Relaxed point defects in SeFRb2Cs (Pna21)

Each is one defect in a periodic cell, named by the atoms that it adds and removes. Nearby atoms may have rearranged, and its site needn't be the most stable one. Unless it was free, the lattice is the bulk crystal's, which may come from another functional.

F in place of one Rb atom (Cs12F13Rb23Se12, charge -2), relaxed in r2SCAN:
60
Lattice="-7.9681 -7.79 0 0 -7.79 10.9188 -7.9681 7.79 10.9188" pbc="T T T"
Cs -1.7 -1.438 0.467
Se -3.395 -3.921 2.922
Se -7.279 -8.15 2.985
Rb -5.637 -2.232 4.866
Rb -1.665 -1.589 5.126
F -3.947 -0.014 5.234
F -7.981 -3.787 5.266
F -7.874 -11.502 5.581
Cs -6.234 1.66 5.614
Cs -6.236 -6.118 5.798
Cs -10.307 -5.461 5.809
Cs -2.209 -5.428 6.008
Se -4.543 -3.729 8.022
Se -8.539 -7.65 8.134
Rb -7.972 -3.34 8.059
Rb -4.018 -0.348 8.078
Rb -12.034 -0.419 8.23
Se -8.347 0.124 8.188
Rb -7.614 -10.972 8.281
Rb -3.392 -8.138 8.284
Se -12.303 -3.987 8.28
Rb -6.338 -6.167 10.288
Rb -10.281 -5.621 10.62
Rb -6.376 1.601 10.629
Rb -10.455 2.385 10.645
Rb -7.091 -14.257 10.72
F -4.348 -7.904 10.756
F -8.05 -3.965 10.792
F -4.085 0.05 10.848
F -7.844 -11.653 10.907
F -12.076 0.15 10.927
F -8.047 3.799 10.954
Cs -9.782 -9.636 11.173
Cs -5.709 -2.312 11.179
Cs -9.741 -1.616 11.195
Cs -13.655 -2.286 11.254
Cs -5.59 -10.206 11.553
F -1.693 -6.508 11.745
Rb -3.95 -6.826 13.235
Rb -8.568 -12.57 13.435
Se -7.707 -7.688 13.549
Rb -12.1 -7.494 13.629
Rb -8.035 -4.287 13.568
Se -11.596 -3.956 13.645
Se -7.681 0.02 13.629
Rb -11.916 0.499 13.679
Rb -7.971 3.554 13.716
Se -3.867 -3.497 13.955
Rb -9.603 -9.342 15.91
Rb -9.578 -1.638 15.981
Rb -13.423 -2.262 16.097
F -7.947 -3.842 16.305
Rb -5.796 -2.116 16.314
F -11.912 -7.84 16.397
F -11.776 -0.029 16.445
Cs -14.147 -6.018 16.643
Cs -10.222 -5.551 16.671
Se -7.876 -0.357 18.821
Se -12.122 -3.772 19.071
Rb -7.928 -3.71 19.127

Se in place of one F atom (Cs12F11Rb24Se13, charge -1), relaxed in r2SCAN:
60
Lattice="-7.9681 -7.79 0 0 -7.79 10.9188 -7.9681 7.79 10.9188" pbc="T T T"
Cs -1.574 -1.466 0.319
Se -7.417 -8.121 2.862
Rb -8.386 -4.846 2.868
Se -3.377 -3.83 2.95
Rb -5.682 -2.32 5.041
Rb -1.636 -1.63 5.135
F -8.005 -3.851 5.419
F -3.956 -0.135 5.426
Cs -6.244 -6.185 5.828
Cs -10.398 -5.485 5.891
Cs -6.245 1.616 5.875
Cs -2.127 -5.458 6.052
Rb -7.284 -10.57 7.978
Se -4.671 -3.894 8.065
Rb -3.54 -8.238 8.185
Se -8.55 -7.454 8.203
Rb -8.031 -3.49 8.17
Rb -11.761 -0.559 8.183
Rb -3.954 -0.541 8.191
Se -12.372 -3.942 8.259
Se -8.335 -0.019 8.252
Rb -6.476 -6.273 10.525
Rb -10.417 -5.452 10.564
Rb -3.062 -5.119 10.65
Rb -6.424 1.655 10.556
Se -8.1 -11.869 10.725
Rb -10.327 2.316 10.655
F -4.036 -7.645 10.874
F -8.041 -4.025 10.903
F -11.886 0.054 10.933
F -4.175 0.169 10.887
F -8.045 3.852 10.937
Cs -5.808 -2.189 11.202
Cs -13.604 -2.327 11.258
Cs -9.689 -9.091 11.429
Cs -9.656 -1.657 11.354
Cs -5.401 -10.128 11.481
Rb -7.9 -4.364 13.637
Se -11.531 -3.972 13.624
Rb -12.231 -7.355 13.659
Rb -4.142 -7.298 13.663
Se -7.669 0.069 13.677
Rb -11.983 0.62 13.671
Rb -7.991 3.526 13.683
Se -7.528 -7.734 13.784
Se -3.943 -3.824 13.807
Rb -9.633 -9.467 15.875
Rb -13.372 -2.305 15.866
Rb -9.584 -1.682 15.958
F -7.931 -3.876 16.323
Rb -5.79 -2.169 16.257
F -11.891 -7.923 16.363
F -15.754 -3.728 16.378
F -11.808 -0.06 16.373
Cs -10.144 -5.658 16.603
Cs -14.133 -6.073 16.786
Se -8.059 -0.373 18.83
Se -11.934 -3.813 19.033
Rb -8.035 -3.668 19.094
Rb -14.293 -6.571 21.199

Se in place of one Cs atom (Cs11F12Rb24Se13, charge +1), relaxed in r2SCAN:
60
Lattice="-7.9681 -7.79 0 0 -7.79 10.9188 -7.9681 7.79 10.9188" pbc="T T T"
Cs -1.786 -1.464 0.282
Se -3.664 -4 2.449
Rb -8.131 -4.492 2.61
Se -7.564 -7.963 2.829
Rb -5.749 -2.172 4.94
Rb -1.647 -1.578 5.236
F -7.934 -3.815 5.323
F -3.958 -0.103 5.357
F -7.919 -11.567 5.505
Cs -2.231 -5.562 5.728
Cs -10.267 -5.519 5.741
Cs -6.282 -6.12 5.762
Cs -6.234 1.654 5.937
Se -4.37 -3.822 7.865
Se -8.313 -7.761 8.107
Rb -7.811 -3.469 8.121
Rb -3.815 -0.506 8.145
Se -12.28 -3.911 8.232
Rb -11.856 -0.53 8.202
Se -8.369 -0.03 8.248
Rb -7.776 -11.169 8.312
Rb -4.027 -8.08 8.293
Rb -2.633 -5.204 10.399
Rb -10.275 -5.583 10.453
Rb -6.279 1.625 10.468
Rb -6.546 -6.485 10.724
Rb -9.959 1.907 10.814
F -8.226 -11.885 10.852
F -11.959 -7.714 10.867
F -4.008 -7.414 10.904
F -7.979 -4.086 10.86
F -12.023 0.049 10.909
F -7.998 3.832 10.896
Cs -5.686 -2.275 11.149
Cs -9.737 -1.819 11.201
Cs -13.638 -2.307 11.26
Cs -9.454 -9.36 11.383
Se -5.016 -10.933 11.586
Se -7.801 0.136 13.542
Rb -12.069 -7.322 13.599
Rb -4.288 -7.219 13.579
Rb -8.094 -4.239 13.646
Rb -12.057 0.226 13.645
Rb -7.906 3.635 13.633
Se -3.656 -3.762 13.654
Se -7.825 -7.57 13.925
Se -11.712 -3.814 13.855
Rb -9.695 -9.495 16.02
Rb -5.597 -2.316 16.018
Rb -13.757 -2.097 16.007
Rb -9.574 -1.552 15.979
F -11.961 -7.869 16.371
F -7.941 -3.754 16.402
F -11.92 -0.11 16.414
Cs -14.283 -6.194 16.558
Cs -10.077 -5.692 16.628
Se -8.377 0.11 19.016
Rb -7.803 -3.276 19.138
Se -12.247 -3.777 20.305
Rb -14.467 -6.268 21.586

Se in place of one Cs atom (Cs11F12Rb24Se13, charge +3), loosely relaxed in r2SCAN:
60
Lattice="-7.9681 -7.79 0 0 -7.79 10.9188 -7.9681 7.79 10.9188" pbc="T T T"
Cs -1.471 -1.4 0.05
Rb -8.102 -4.462 2.677
Se -4.016 -4.133 2.734
Se -7.657 -7.952 2.838
Rb -5.638 -2.272 5.285
Rb -1.615 -1.554 5.32
F -7.962 -3.744 5.401
F -3.956 -0.084 5.364
F -7.924 -11.555 5.508
Cs -6.313 -6.136 5.755
Cs -10.226 -5.516 5.831
Cs -6.182 1.705 5.789
Cs -2.274 -5.535 5.85
Se -8.472 0.07 8.031
Se -12.321 -3.918 8.149
Se -4.411 -3.906 8.093
Se -8.374 -7.694 8.154
Rb -7.864 -3.478 8.167
Rb -12.075 -0.526 8.151
Rb -3.853 -0.485 8.154
Rb -7.775 -11.088 8.341
Rb -4.025 -8.069 8.268
Se -4.652 -11.157 9.983
Rb -10.372 -5.538 10.429
Rb -2.513 -5.33 10.424
Rb -6.405 1.56 10.385
Rb -6.328 -6.326 10.514
Rb -10.104 1.99 10.788
F -8.2 -11.886 10.886
F -3.888 -7.552 10.918
F -8.019 -4.12 10.903
F -12.081 0.051 10.856
F -4.075 0.092 10.861
F -8.038 3.806 10.869
Cs -9.772 -1.763 10.964
Cs -9.646 -9.465 11.212
Cs -5.696 -2.319 11.15
Cs -13.597 -2.407 11.283
Se -4.553 -10.178 12.139
Se -6.498 -9.15 12.924
Se -7.988 0.106 13.472
Rb -12.413 -7.335 13.551
Rb -3.567 -7.112 13.605
Rb -8.158 -3.821 13.61
Rb -12.006 0.135 13.618
Rb -8.114 3.639 13.621
Se -3.693 -3.704 13.708
Se -11.629 -3.911 13.795
Rb -13.763 -2.127 15.854
Rb -9.594 -1.515 16.029
Rb -9.823 -9.54 16.141
Rb -5.655 -2.274 16.074
F -11.986 -7.796 16.308
F -8.002 -3.828 16.346
Cs -14.4 -6.202 16.431
F -11.949 -0.135 16.403
Cs -10.388 -5.434 16.861
Se -8.262 0.077 18.954
Rb -7.749 -3.38 19.086
Rb -14.486 -6.266 21.683

Se in place of one Cs atom (Cs11F12Rb24Se13, charge -1), relaxed in r2SCAN:
60
Lattice="-7.9681 -7.79 0 0 -7.79 10.9188 -7.9681 7.79 10.9188" pbc="T T T"
Cs -1.918 -1.624 0.56
Se -4.86 -3.502 1.743
Rb -8.15 -4.482 2.586
Se -7.553 -7.892 2.84
Se -3.06 -4.062 3.222
Rb -5.587 -2.407 4.978
Rb -1.563 -1.565 5.214
F -7.94 -3.823 5.335
F -4.02 -0.164 5.311
F -7.864 -11.575 5.567
Cs -10.283 -5.584 5.65
Cs -6.239 -6.152 5.846
Cs -6.275 1.662 5.763
Cs -2.146 -5.575 6.209
Se -8.453 -7.63 8.146
Se -12.327 -3.895 8.122
Se -4.497 -3.846 8.148
Rb -7.967 -3.399 8.107
Rb -11.8 -0.419 8.149
Rb -3.965 -0.447 8.121
Se -8.319 0.074 8.197
Rb -7.458 -10.912 8.311
Rb -3.91 -8.484 8.328
Rb -6.479 -6.212 10.539
Rb -10.38 -5.467 10.524
Rb -2.494 -5.404 10.485
Rb -6.34 1.659 10.557
Rb -10.462 2.454 10.604
F -8.158 -11.795 10.78
F -8.088 -3.914 10.817
F -4.048 0.1 10.832
F -4.093 -7.54 10.86
F -12.021 0.202 10.89
F -8.08 3.806 10.952
Cs -13.859 -2.06 11.052
Cs -9.54 -9.364 11.241
Cs -5.695 -2.259 11.214
Cs -9.729 -1.53 11.224
Rb -4.611 -7.466 13.504
Se -11.805 -3.828 13.501
Rb -11.975 -7.327 13.579
Rb -8.234 -4.064 13.579
Se -3.683 -3.926 13.609
Se -8.062 -7.413 13.738
Se -7.572 -0.101 13.711
Rb -12.119 0.491 13.664
Rb -7.644 3.416 13.686
Rb -9.649 -9.479 15.936
Rb -13.512 -2.286 15.977
Rb -5.606 -2.33 15.958
Rb -9.587 -1.566 16.138
F -11.921 -7.953 16.312
F -7.941 -3.755 16.327
Cs -10.157 -5.638 16.466
F -11.879 -0.081 16.455
Cs -14.233 -6.234 16.787
Se -12.131 -4.031 18.844
Rb -8.008 -3.548 19.1
Se -8.304 -0.126 19.252
Rb -14.289 -5.995 21.405

Se in place of one Cs atom (Cs11F12Rb24Se13, charge +2, atomic moments summing to 0.6 μB), loosely relaxed in r2SCAN:
60
Lattice="-7.9681 -7.79 0 0 -7.79 10.9188 -7.9681 7.79 10.9188" pbc="T T T"
Cs -1.665 -1.505 0.15
Rb -8.012 -4.4 2.645
Se -3.961 -4.058 2.636
Se -7.647 -7.948 2.83
Rb -5.591 -2.303 5.229
Rb -1.596 -1.541 5.328
F -7.949 -3.746 5.402
F -3.935 -0.095 5.391
F -7.917 -11.561 5.505
Cs -6.215 1.655 5.734
Cs -6.307 -6.127 5.766
Cs -10.253 -5.475 5.769
Cs -2.264 -5.524 5.904
Se -8.456 0.052 8.043
Se -8.396 -7.64 8.148
Se -4.413 -3.885 8.09
Se -12.375 -3.966 8.173
Rb -7.874 -3.484 8.165
Rb -12.029 -0.567 8.156
Rb -3.878 -0.458 8.163
Rb -7.665 -11.01 8.34
Rb -3.992 -8.102 8.276
Rb -10.38 -5.53 10.436
Rb -6.41 1.549 10.408
Rb -2.487 -5.265 10.45
Rb -6.358 -6.354 10.571
Rb -10.151 2.017 10.756
F -8.158 -11.834 10.855
F -3.879 -7.441 10.873
F -8.035 -4.102 10.918
F -12.062 0.023 10.868
F -4.078 0.1 10.882
F -8.033 3.767 10.914
Cs -9.763 -1.754 11.026
Cs -9.614 -9.427 11.208
Cs -5.692 -2.327 11.172
Cs -13.669 -2.353 11.28
Se -4.944 -10.364 11.944
Se -6.688 -8.914 13.144
Se -7.923 0.063 13.535
Rb -12.372 -7.327 13.582
Rb -3.648 -7.242 13.571
Rb -8.162 -3.927 13.641
Rb -12.016 0.188 13.625
Rb -8.111 3.573 13.642
Se -3.681 -3.731 13.706
Se -11.634 -3.903 13.811
Rb -9.648 -9.412 15.945
Rb -13.732 -2.135 15.893
Rb -5.63 -2.287 16.099
Rb -9.583 -1.532 16.062
F -11.939 -7.796 16.323
F -8.014 -3.848 16.373
F -11.927 -0.112 16.392
Cs -14.369 -6.204 16.537
Cs -10.471 -5.356 17.023
Se -8.254 0.001 19.007
Rb -7.803 -3.42 19.126
Se -12.404 -3.556 20.402
Rb -14.422 -6.195 21.629

Se in place of one Rb atom (Cs12F12Rb23Se13, charge +1), loosely relaxed in r2SCAN:
60
Lattice="-7.9681 -7.79 0 0 -7.79 10.9188 -7.9681 7.79 10.9188" pbc="T T T"
Cs -1.666 -1.613 0.22
Se -4.695 -4.963 2.636
Rb -8.156 -4.121 2.73
Se -7.767 -7.597 2.824
Rb -5.636 -2.224 5.175
F -3.83 -0.12 5.353
Cs -2.184 -5.702 5.54
F -7.902 -3.737 5.496
Rb -1.505 -1.555 5.526
Cs -6.257 1.657 5.805
Cs -10.196 -5.446 5.855
Cs -6.105 -6.089 5.973
Rb -11.62 -0.793 8.029
Se -4.103 -3.767 8.062
Rb -7.886 -11.311 8.169
Se -12.408 -4.079 8.2
Rb -7.716 -3.382 8.242
Rb -3.912 -0.32 8.179
Se -8.222 -0.032 8.188
Rb -3.842 -8.238 8.332
Se -8.241 -7.773 8.293
Rb -10.358 -5.443 10.546
Rb -2.337 -5.427 10.485
F -11.927 0.004 10.515
Rb -6.34 1.636 10.507
Rb -10.253 2.115 10.531
Rb -6.319 -6.153 10.613
F -8.004 -11.739 10.885
F -12.009 -7.641 10.875
F -8.017 -3.985 10.937
F -8.049 3.831 10.985
F -3.963 -7.658 11.052
Cs -13.594 -2.159 11.148
Cs -5.744 -10 11.206
Cs -9.7 -9.37 11.193
Cs -5.719 -2.209 11.272
Cs -9.733 -1.546 11.515
Rb -12.003 -7.401 13.627
Rb -8.209 -4.491 13.648
Rb -7.345 3.327 13.639
Se -7.491 -7.894 13.651
Rb -4.149 -7.019 13.686
Se -11.725 -3.981 13.677
Se -3.588 -3.739 13.666
Se -7.47 -0.013 13.744
Se -13.342 0.551 13.651
Rb -9.676 -1.619 15.839
Rb -5.665 -2.263 15.943
Rb -9.528 -9.328 15.968
Rb -13.433 -2.242 16.155
F -11.872 -7.904 16.322
F -15.835 -3.768 16.26
F -7.968 -3.807 16.322
F -11.818 -0.151 16.657
Cs -10.28 -5.512 16.816
Cs -14.161 -6.198 16.865
Rb -7.897 -3.383 19.074
Se -12.227 -3.843 19.242
Se -8.352 0.063 19.223
Rb -14.123 -6.104 21.361

Se in place of one Rb atom (Cs12F12Rb23Se13, charge -1), relaxed in r2SCAN:
60
Lattice="-7.9681 -7.79 0 0 -7.79 10.9188 -7.9681 7.79 10.9188" pbc="T T T"
Cs -1.64 -1.594 0.088
Se -4.763 -5.007 2.714
Rb -8.237 -4.561 2.718
Se -7.957 -7.987 2.82
Se -3.132 -3.229 2.784
Rb -5.62 -2.387 5.027
F -7.963 -3.868 5.436
Rb -1.603 -1.655 5.416
Cs -2.345 -5.647 5.481
F -3.964 -0.15 5.479
Cs -6.268 -6.319 5.735
Cs -6.255 1.605 5.768
Cs -10.269 -5.572 5.854
Se -4.296 -3.943 8.114
Rb -11.687 -0.643 8.124
Rb -7.797 -11.324 8.19
Rb -3.907 -8.359 8.224
Se -12.392 -4.006 8.233
Rb -7.786 -3.537 8.183
Rb -3.974 -0.508 8.208
Se -8.204 -0.14 8.192
Se -8.366 -7.794 8.324
Rb -2.383 -5.535 10.431
Rb -6.363 1.6 10.52
Rb -6.336 -6.21 10.615
Rb -10.355 -5.515 10.554
F -11.982 -0.021 10.689
F -8.061 -11.846 10.902
F -4.042 -7.701 10.912
F -8.038 -4.014 10.923
F -4.048 0.08 10.902
Rb -10.454 2.247 10.927
F -8.011 3.773 10.911
Cs -5.732 -2.272 11.245
Cs -9.691 -9.472 11.283
Cs -5.711 -10.116 11.355
Cs -13.621 -2.177 11.436
Cs -9.718 -1.582 11.446
Rb -12.008 -7.41 13.639
Rb -7.797 3.435 13.648
Se -7.569 -7.848 13.662
Rb -3.914 -7.38 13.661
Rb -8.083 -4.473 13.654
Se -11.59 -4.043 13.695
Se -3.721 -3.891 13.672
Se -7.477 -0.022 13.692
Rb -13.573 -2.211 15.788
Rb -9.536 -9.446 15.949
Rb -9.641 -1.593 15.861
Rb -5.648 -2.279 16.003
F -11.833 -7.961 16.332
F -15.812 -3.839 16.358
F -7.957 -3.803 16.35
F -11.909 -0.238 16.514
Cs -14.134 -6.153 16.768
Cs -10.233 -5.557 16.844
Se -8.332 0.081 19.024
Rb -7.869 -3.394 19.11
Se -12.256 -3.983 19.257
Rb -14.27 -6.272 21.569

Se in place of one Rb atom (Cs12F12Rb23Se13, charge -2, atomic moments summing to 0.6 μB), relaxed in r2SCAN:
60
Lattice="-7.9681 -7.79 0 0 -7.79 10.9188 -7.9681 7.79 10.9188" pbc="T T T"
Cs -1.623 -1.596 0.081
Se -4.991 -5.235 2.693
Rb -8.264 -4.624 2.711
Se -7.967 -7.993 2.805
Se -2.987 -3.018 2.82
Rb -5.56 -2.485 4.933
Cs -2.443 -5.584 5.303
F -7.984 -3.887 5.436
Rb -1.58 -1.62 5.417
F -3.988 -0.132 5.516
Cs -6.293 -6.366 5.697
Cs -6.251 1.595 5.735
Cs -10.285 -5.574 5.861
Se -4.303 -3.978 8.149
Rb -11.684 -0.591 8.118
Rb -7.763 -11.293 8.195
Rb -3.88 -8.348 8.235
Se -12.395 -3.976 8.236
Rb -7.756 -3.595 8.167
Rb -4.004 -0.555 8.205
Se -8.165 -0.192 8.165
Se -8.417 -7.75 8.366
Rb -2.358 -5.571 10.405
Rb -10.358 -5.517 10.55
Rb -6.385 1.586 10.526
Rb -6.34 -6.24 10.644
F -11.961 -0.026 10.673
F -8.086 -11.845 10.884
F -4.042 -7.694 10.907
F -8.037 -4.015 10.922
F -4.056 0.075 10.898
F -7.982 3.763 10.898
Rb -10.565 2.324 11.148
Cs -5.729 -2.282 11.231
Cs -9.68 -9.485 11.286
Cs -9.708 -1.559 11.422
Cs -5.642 -10.207 11.472
Cs -13.618 -2.146 11.467
Rb -11.998 -7.409 13.632
Se -7.627 -7.811 13.658
Rb -3.834 -7.422 13.672
Rb -8.054 -4.439 13.654
Se -11.546 -4.045 13.688
Se -3.778 -3.876 13.694
Se -7.455 -0.011 13.674
Rb -7.85 3.546 13.653
Rb -13.561 -2.178 15.72
Rb -9.612 -1.554 15.881
Rb -9.519 -9.455 15.955
Rb -5.664 -2.249 16.05
F -11.821 -7.949 16.321
F -15.768 -3.803 16.379
F -7.958 -3.796 16.355
F -11.894 -0.259 16.535
Cs -14.137 -6.118 16.742
Cs -10.222 -5.554 16.837
Se -8.289 0.051 18.965
Rb -7.898 -3.414 19.123
Se -12.22 -3.982 19.244
Rb -14.297 -6.307 21.605

Cs in place of one Se atom (Cs13F12Rb24Se11, charge +1), loosely relaxed in r2SCAN:
60
Lattice="-7.9681 -7.79 0 0 -7.79 10.9188 -7.9681 7.79 10.9188" pbc="T T T"
Se -3.232 -3.467 2.911
Cs -8.816 -8.462 3.594
Rb -5.667 -2.184 4.979
F -7.855 -11.436 5.434
F -7.892 -3.75 5.434
F -3.828 -0.113 5.384
Cs -2.031 -5.722 5.739
Cs -6.222 1.658 5.708
Cs -10.242 -5.439 5.849
Cs -6.099 -5.966 5.926
Rb -2.273 -2.26 6.212
Se -8.352 -7.747 8.03
Rb -3.879 -8.16 8.101
Rb -7.502 -11.094 8.173
Se -12.307 -4.048 8.228
Se -4.288 -3.862 8.209
Rb -7.809 -3.349 8.202
Rb -11.751 -0.632 8.192
Rb -4.198 -0.145 8.22
Se -8.199 0.037 8.208
Rb -6.385 -6.212 10.447
Rb -10.14 2.162 10.431
Rb -2.295 -5.538 10.509
Rb -10.298 -5.518 10.569
Rb -6.323 1.603 10.669
F -7.949 -11.758 10.782
F -4.074 -7.696 10.837
F -12.001 -7.673 10.923
F -8.004 -4.002 10.895
F -11.918 0.109 10.868
F -7.94 3.805 10.898
Cs -9.734 -9.456 11.019
Cs -13.511 -2.336 11.205
Cs -5.689 -2.276 11.316
Cs -5.601 -10.151 11.398
Cs -9.64 -1.657 11.38
Rb -8.229 -11.766 13.57
Se -7.736 -7.93 13.598
Rb -4.336 -7.256 13.563
Rb -8.085 -4.49 13.611
Se -11.573 -4.007 13.648
Rb -11.915 0.852 13.572
Rb -7.882 3.347 13.647
Rb -11.946 -7.407 13.662
Se -3.693 -3.896 13.696
Se -7.586 -0.03 13.724
Rb -9.585 -1.692 15.947
Rb -5.653 -2.243 15.973
Rb -9.595 -9.384 16.068
Rb -13.299 -2.412 16.081
F -11.871 -0.061 16.247
F -7.891 -3.844 16.293
F -11.884 -7.914 16.412
Cs -14.117 -6.135 16.709
Cs -10.182 -5.573 16.755
Rb -7.752 -3.477 19.04
Se -8.25 -0.033 18.986
Se -12.092 -3.83 19.186
Rb -14.251 -6.187 21.25
Cs -9.841 -1.857 21.68

Cs in place of one Se atom (Cs13F12Rb24Se11, charge +3), relaxed in r2SCAN:
60
Lattice="-7.9681 -7.79 0 0 -7.79 10.9188 -7.9681 7.79 10.9188" pbc="T T T"
Cs -1.936 -1.886 0.11
Se -3.441 -3.691 2.883
Rb -5.632 -2.165 5.044
F -3.961 -0.031 5.392
F -7.877 -11.595 5.528
F -7.87 -3.745 5.458
Rb -1.957 -1.896 5.545
Cs -10.208 -5.512 5.74
Cs -6.408 1.56 5.774
Cs -6.033 -5.819 6.021
Cs -2.146 -5.583 6.038
Se -8.16 -7.781 8.014
Se -12.386 -4.078 8.04
Rb -11.94 -0.663 8.096
Rb -3.97 -0.266 8.15
Rb -3.894 -8.139 8.197
Se -4.145 -3.71 8.163
Rb -7.738 -3.26 8.199
Se -8.564 0.035 8.233
Rb -7.905 -11.156 8.303
Rb -10.282 -5.591 10.267
Rb -6.459 1.454 10.517
Rb -10.247 2.11 10.485
Rb -6.436 -6.234 10.593
Rb -2.402 -5.458 10.572
Cs -13.637 -2.521 10.726
F -4.066 -7.668 10.883
F -8.089 -4.023 10.878
F -4.066 0.152 10.883
F -8.024 3.726 10.906
F -7.954 -11.867 10.958
Cs -9.799 -9.43 11.085
Cs -9.783 -1.75 11.275
Cs -5.698 -10.034 11.362
Cs -5.693 -2.33 11.36
F -12.283 0.076 11.45
Se -7.774 -7.901 13.617
Rb -4.328 -7.252 13.628
Rb -12.061 -7.209 13.611
Rb -8.447 -4.528 13.592
Se -3.511 -3.953 13.591
Rb -8.163 -11.523 13.659
Se -7.594 -0.1 13.674
Rb -10.797 0.899 13.685
Rb -7.761 3.349 13.686
Se -12.039 -3.616 13.759
Cs -13.887 -0.526 13.778
Rb -5.644 -2.439 15.812
Rb -9.669 -1.691 16.038
F -12.075 -0.062 16.028
Rb -9.694 -9.406 16.083
F -8.053 -3.882 16.238
F -12.011 -7.961 16.333
Cs -14.301 -6.313 16.732
Rb -13.462 -2.49 16.688
Cs -10.383 -5.584 16.759
Rb -8.002 -3.557 18.99
Se -12.098 -3.816 19.348
Se -8.278 -0.064 19.27
Rb -14.102 -5.99 21.156

Cs in place of one Se atom (Cs13F12Rb24Se11, charge +2, atomic moments summing to 0.2 μB), loosely relaxed in r2SCAN:
60
Lattice="-7.9681 -7.79 0 0 -7.79 10.9188 -7.9681 7.79 10.9188" pbc="T T T"
Se -3.289 -3.511 2.968
Cs -8.929 -8.633 4.023
Rb -5.722 -2.135 4.999
F -7.899 -11.255 5.409
F -7.906 -3.779 5.381
F -3.77 -0.156 5.375
Cs -1.915 -5.771 5.684
Cs -6.22 1.682 5.652
Cs -6.09 -5.972 5.811
Cs -10.277 -5.42 5.861
Rb -2.466 -2.412 6.461
Se -8.387 -7.772 7.921
Rb -3.792 -8.015 8.116
Rb -7.419 -11.055 8.16
Se -12.347 -4.058 8.238
Rb -7.857 -3.426 8.175
Rb -11.732 -0.67 8.164
Se -8.153 -0.004 8.164
Rb -4.323 -0.049 8.206
Se -4.432 -4.104 8.285
Rb -6.442 -6.299 10.407
Rb -10.082 2.157 10.355
Rb -2.277 -5.509 10.536
Rb -10.353 -5.525 10.561
Rb -6.353 1.606 10.708
F -7.896 -11.749 10.779
F -4.032 -7.681 10.865
F -8.038 -4.052 10.888
F -11.896 0.136 10.854
F -4.064 0.078 10.893
F -7.935 3.835 10.887
Cs -9.723 -9.436 11.004
Cs -13.55 -2.271 11.151
Cs -5.692 -2.352 11.288
Cs -9.62 -1.676 11.33
Cs -5.544 -10.119 11.393
Rb -8.165 -11.759 13.549
Se -7.697 -7.952 13.582
Rb -12.029 -7.411 13.634
Rb -4.299 -7.241 13.561
Rb -8.189 -4.547 13.586
Rb -11.661 0.791 13.552
Rb -7.866 3.418 13.636
Se -11.669 -3.981 13.658
Se -3.617 -3.887 13.686
Se -7.728 0.055 13.75
Rb -5.667 -2.244 15.942
Rb -9.612 -9.395 16.015
Rb -9.601 -1.741 16.006
Rb -13.279 -2.362 16.137
F -11.844 -0.04 16.214
F -7.892 -3.865 16.262
F -11.903 -7.912 16.39
Cs -14.068 -6.085 16.692
Cs -10.167 -5.604 16.746
Rb -7.782 -3.444 19.025
Se -8.154 0.02 19.07
Se -11.984 -3.73 19.16
Rb -14.136 -6.092 21.221
Cs -9.792 -1.795 21.774

Cs in place of one Se atom (Cs13F12Rb24Se11, charge +4, atomic moments summing to 0.6 μB), relaxed in r2SCAN:
60
Lattice="-7.9681 -7.79 0 0 -7.79 10.9188 -7.9681 7.79 10.9188" pbc="T T T"
Cs -1.928 -1.887 0.101
Se -3.424 -3.651 2.883
Rb -5.634 -2.163 5.073
F -3.957 -0.026 5.391
F -7.87 -11.593 5.529
F -7.873 -3.755 5.457
Rb -1.947 -1.885 5.559
Cs -10.202 -5.521 5.744
Cs -6.409 1.566 5.754
Cs -6.044 -5.827 6.041
Cs -2.145 -5.578 6.032
Se -12.391 -4.087 8.015
Se -8.196 -7.759 8.052
Rb -11.938 -0.673 8.085
Rb -3.902 -8.137 8.193
Se -4.144 -3.715 8.178
Rb -7.754 -3.275 8.202
Rb -4.008 -0.262 8.152
Se -8.544 0.03 8.22
Rb -7.886 -11.162 8.298
Rb -10.307 -5.581 10.292
Rb -6.455 1.461 10.524
Rb -10.242 2.105 10.478
Rb -6.416 -6.198 10.597
Rb -2.378 -5.48 10.557
Cs -13.629 -2.526 10.731
F -4.061 -7.664 10.882
F -8.096 -4.017 10.882
F -4.074 0.135 10.888
F -8.022 3.729 10.903
F -7.954 -11.861 10.956
Cs -9.803 -9.439 11.067
Cs -5.699 -10.021 11.341
Cs -9.787 -1.744 11.277
Cs -5.715 -2.318 11.36
F -12.275 0.081 11.461
Se -7.761 -7.912 13.611
Rb -4.3 -7.29 13.625
Rb -12.064 -7.205 13.61
Rb -8.47 -4.529 13.591
Se -3.497 -3.95 13.603
Rb -8.118 -11.531 13.658
Se -12.022 -3.631 13.745
Se -7.601 -0.103 13.675
Rb -10.797 0.919 13.685
Rb -7.746 3.355 13.682
Cs -13.886 -0.533 13.774
Rb -5.679 -2.421 15.813
Rb -9.684 -1.701 16.029
F -12.081 -0.05 16.027
Rb -9.693 -9.41 16.083
F -8.062 -3.889 16.235
F -12.014 -7.967 16.326
Cs -14.304 -6.319 16.732
Rb -13.44 -2.511 16.672
Cs -10.397 -5.58 16.769
Rb -8.01 -3.569 18.988
Se -8.293 -0.057 19.266
Se -12.1 -3.811 19.358
Rb -14.092 -5.989 21.166
